Relaxed structures from a DFT study of (3-aminopropyl)triethoxysilane adsorbed on Mo(110), with half a layer of O in threefold hollows (2×1)

They can include metastable forms and reference structures, such as a clean host or a free molecule. Learned potentials proposed many of the starting structures, and made any amorphous part.

A slab (C9H23Mo104NO16Si), relaxed in rev-vdW-DF2 with the first 52 atoms held:
154
Lattice="13.7223 0 0 -5.4167 13.278 0 0 0 32.0416" pbc="T T F"
Mo 2.167 0.511 5.007
Mo 9.028 0.511 5.007
Mo -0.361 1.532 5.007
Mo 6.5 1.532 5.007
Mo 3.972 2.553 5.007
Mo 10.833 2.553 5.007
Mo 1.445 3.575 5.007
Mo 8.306 3.575 5.007
Mo -1.083 4.596 5.007
Mo 5.778 4.596 5.007
Mo 3.25 5.617 5.007
Mo 10.111 5.617 5.007
Mo 0.722 6.639 5.007
Mo 7.584 6.639 5.007
Mo -1.805 7.66 5.007
Mo 5.056 7.66 5.007
Mo 2.528 8.682 5.007
Mo 9.389 8.682 5.007
Mo 0 9.704 5.007
Mo 6.861 9.704 5.007
Mo -2.528 10.725 5.007
Mo 4.334 10.725 5.007
Mo 1.805 11.746 5.007
Mo 8.666 11.746 5.007
Mo -0.722 12.768 5.007
Mo 6.139 12.768 5.007
Mo 0 0 7.232
Mo 6.861 0 7.232
Mo 4.334 1.021 7.232
Mo 11.195 1.021 7.232
Mo 1.805 2.043 7.232
Mo 8.666 2.043 7.232
Mo -0.722 3.064 7.232
Mo 6.139 3.064 7.232
Mo 3.611 4.085 7.232
Mo 10.473 4.085 7.232
Mo 1.083 5.107 7.232
Mo 7.944 5.107 7.232
Mo -1.445 6.128 7.232
Mo 5.417 6.128 7.232
Mo 2.889 7.149 7.232
Mo 9.75 7.149 7.232
Mo 0.361 8.172 7.232
Mo 7.222 8.172 7.232
Mo -2.167 9.193 7.232
Mo 4.694 9.193 7.232
Mo 2.167 10.214 7.232
Mo 9.028 10.214 7.232
Mo -0.362 11.236 7.232
Mo 6.5 11.236 7.232
Mo -2.889 12.257 7.232
Mo 3.972 12.257 7.232
Mo 2.191 0.515 9.444
Mo -0.334 1.538 9.444
Mo 10.861 2.557 9.447
Mo 8.335 3.579 9.444
Mo 5.814 4.589 9.433
Mo 3.278 5.62 9.437
Mo 0.749 6.646 9.439
Mo -1.781 7.668 9.443
Mo 9.418 8.688 9.438
Mo 1.83 11.749 9.438
Mo -0.697 12.773 9.442
Mo 9.042 0.515 9.493
Mo 6.515 1.529 9.497
Mo 3.986 2.555 9.495
Mo 1.458 3.578 9.494
Mo -1.069 4.601 9.497
Mo 10.126 5.621 9.5
Mo 7.6 6.639 9.49
Mo 5.068 7.649 9.498
Mo 2.561 8.68 9.502
Mo 0.015 9.707 9.497
Mo 6.863 9.698 9.458
Mo -2.513 10.726 9.497
Mo 4.36 10.718 9.453
Mo 8.677 11.745 9.495
Mo 6.151 12.77 9.493
Mo 6.284 3.092 11.647
Mo 3.759 4.106 11.634
Mo 1.233 5.138 11.642
Mo 7.366 8.197 11.62
Mo 2.328 10.245 11.635
Mo -0.222 11.267 11.646
Mo 0.149 0.036 11.652
Mo 6.831 0.012 11.705
Mo 4.308 1.03 11.706
Mo 11.347 1.055 11.653
Mo 1.78 2.057 11.707
Mo 8.807 2.076 11.653
Mo -0.744 3.08 11.709
Mo 10.449 4.097 11.712
Mo 7.922 5.115 11.704
Mo 5.388 6.141 11.687
Mo -1.295 6.16 11.651
Mo 2.879 7.165 11.694
Mo 9.892 7.179 11.65
Mo 0.342 8.183 11.704
Mo -2.189 9.203 11.708
Mo 9.006 10.222 11.7
Mo 6.492 11.274 11.673
Mo -2.744 12.283 11.652
Mo 3.95 12.295 11.684
Mo 4.808 9.3 11.836
O 8.481 0.464 12.839
O 5.959 1.478 12.838
O 3.431 2.495 12.838
O 0.905 3.526 12.842
O -1.62 4.546 12.841
O 9.573 5.568 12.839
O 7.036 6.573 12.826
O 1.976 8.621 12.841
O -0.535 9.655 12.84
O -3.07 10.667 12.841
O 8.121 11.686 12.837
O 4.49 7.494 12.887
O 5.581 12.7 12.851
N 5.008 9.842 14.05
H 4.96 10.855 14.218
H 6.506 8.37 14.312
H 2.074 11.515 14.431
H 4.128 9.468 14.461
H 2.555 6.437 14.658
H 6.992 10.034 14.717
C 6.179 9.297 14.807
H 2.7 3.926 14.942
H 0.825 9.415 15.039
H 1.059 5.755 15.338
C 1.603 11.399 15.423
H 0.617 11.888 15.382
C 2.13 5.925 15.544
H 5.03 7.099 15.567
C 2.841 4.609 15.793
O 2.758 9.312 15.784
C 1.454 9.935 15.777
H 3.922 4.764 15.937
H 2.226 11.927 16.16
C 5.893 8.975 16.274
C 4.964 7.749 16.459
H 2.437 4.124 16.693
O 2.209 6.776 16.698
H 6.872 8.766 16.734
Si 3.169 8.104 16.831
H 0.993 9.824 16.773
H 5.5 9.869 16.787
H 5.325 7.133 17.299
O 2.92 8.678 18.347
H 1.588 7.328 19.201
H 3.839 6.246 19.311
C 2.472 7.924 19.481
C 3.563 7.025 20.037
H 2.161 8.663 20.236
H 4.46 7.61 20.285
H 3.212 6.524 20.951

A slab (C9H23Mo104NO16Si), relaxed in vdW-DF2 with the first 52 atoms held:
154
Lattice="14.0718 0 0 -5.5546 13.6161 0 0 0 32.8576" pbc="T T F"
Mo 2.222 0.524 5.134
Mo 9.258 0.524 5.134
Mo -0.371 1.571 5.134
Mo 6.666 1.571 5.134
Mo 4.073 2.618 5.134
Mo 11.109 2.618 5.134
Mo 1.482 3.666 5.134
Mo 8.517 3.666 5.134
Mo -1.111 4.713 5.134
Mo 5.925 4.713 5.134
Mo 3.333 5.76 5.134
Mo 10.369 5.76 5.134
Mo 0.74 6.808 5.134
Mo 7.777 6.808 5.134
Mo -1.851 7.855 5.134
Mo 5.184 7.855 5.134
Mo 2.593 8.903 5.134
Mo 9.628 8.903 5.134
Mo 0 9.951 5.134
Mo 7.036 9.951 5.134
Mo -2.593 10.998 5.134
Mo 4.444 10.998 5.134
Mo 1.851 12.045 5.134
Mo 8.887 12.045 5.134
Mo -0.74 13.093 5.134
Mo 6.295 13.093 5.134
Mo 0 0 7.417
Mo 7.036 0 7.417
Mo 4.444 1.047 7.417
Mo 11.48 1.047 7.417
Mo 1.851 2.095 7.417
Mo 8.887 2.095 7.417
Mo -0.74 3.142 7.417
Mo 6.295 3.142 7.417
Mo 3.703 4.189 7.417
Mo 10.739 4.189 7.417
Mo 1.111 5.237 7.417
Mo 8.147 5.237 7.417
Mo -1.482 6.284 7.417
Mo 5.555 6.284 7.417
Mo 2.962 7.331 7.417
Mo 9.998 7.331 7.417
Mo 0.371 8.38 7.417
Mo 7.406 8.38 7.417
Mo -2.222 9.427 7.417
Mo 4.814 9.427 7.417
Mo 2.222 10.474 7.417
Mo 9.258 10.474 7.417
Mo -0.371 11.522 7.417
Mo 6.666 11.522 7.417
Mo -2.962 12.569 7.417
Mo 4.073 12.569 7.417
Mo 2.246 0.527 9.685
Mo 9.268 0.524 9.737
Mo -0.343 1.577 9.686
Mo 6.678 1.565 9.741
Mo 4.083 2.617 9.739
Mo 11.137 2.621 9.689
Mo 1.492 3.666 9.737
Mo 8.547 3.669 9.685
Mo -1.1 4.716 9.739
Mo 5.962 4.704 9.672
Mo 3.36 5.761 9.677
Mo 10.379 5.761 9.744
Mo 0.767 6.815 9.677
Mo 7.79 6.803 9.732
Mo 5.193 7.841 9.744
Mo -1.828 7.863 9.685
Mo 2.625 8.897 9.744
Mo 9.659 8.91 9.676
Mo 7.036 9.942 9.701
Mo 0.011 9.952 9.741
Mo -2.58 10.997 9.739
Mo 4.472 10.988 9.694
Mo 1.876 12.047 9.679
Mo 8.895 12.042 9.737
Mo -0.716 13.098 9.683
Mo 6.304 13.091 9.737
Mo 6.449 3.185 11.945
Mo 3.862 4.22 11.928
Mo 1.266 5.286 11.938
Mo -1.317 6.329 11.948
Mo 10.142 7.379 11.949
Mo 7.567 8.415 11.913
Mo 2.399 10.517 11.926
Mo -0.224 11.568 11.947
Mo -2.807 12.609 11.95
Mo 6.979 0.004 12.012
Mo 0.156 0.052 11.952
Mo 4.392 1.05 12.011
Mo 11.643 1.096 11.952
Mo 1.799 2.102 12.013
Mo 9.037 2.145 11.953
Mo -0.788 3.152 12.014
Mo 10.688 4.196 12.018
Mo 8.098 5.239 12.01
Mo 5.501 6.29 11.989
Mo 2.926 7.337 11.994
Mo 0.326 8.386 12.007
Mo -2.27 9.43 12.013
Mo 9.212 10.477 12.003
Mo 6.631 11.558 11.976
Mo 4.027 12.606 11.989
Mo 4.931 9.562 12.156
O 8.688 0.488 13.137
O 6.101 1.526 13.136
O 3.508 2.57 13.135
O 0.921 3.63 13.138
O -1.672 4.671 13.139
O 9.81 5.726 13.137
O 7.204 6.756 13.124
O 2.017 8.848 13.135
O -0.555 9.914 13.138
O -3.157 10.949 13.138
O 8.316 11.991 13.134
O 4.591 7.682 13.184
O 5.714 13.037 13.15
N 5.084 10.059 14.471
H 5.034 11.06 14.667
H 6.562 8.564 14.771
H 4.203 9.676 14.838
H 2.433 6.655 15.099
H 2.127 11.847 15.055
H 7.06 10.209 15.192
H 2.629 4.132 15.307
C 6.245 9.484 15.263
H 0.851 9.685 15.359
H 0.999 5.937 15.847
H 0.598 12.118 15.903
C 2.07 6.113 15.981
H 5.038 7.293 16.035
C 1.577 11.637 15.979
C 2.818 4.792 16.157
H 3.897 4.958 16.233
O 2.735 9.501 16.219
C 1.409 10.134 16.181
C 5.927 9.165 16.736
H 2.123 12.086 16.811
C 4.97 7.94 16.919
H 2.482 4.287 17.065
H 0.886 9.93 17.119
O 2.21 6.953 17.169
H 6.888 8.943 17.21
H 5.539 10.058 17.237
Si 3.16 8.304 17.288
H 5.326 7.329 17.756
O 2.924 8.889 18.815
H 1.638 7.506 19.708
H 3.937 6.53 19.912
C 2.48 8.144 19.987
C 3.61 7.315 20.599
H 2.127 8.895 20.696
H 4.466 7.948 20.84
H 3.265 6.835 21.518
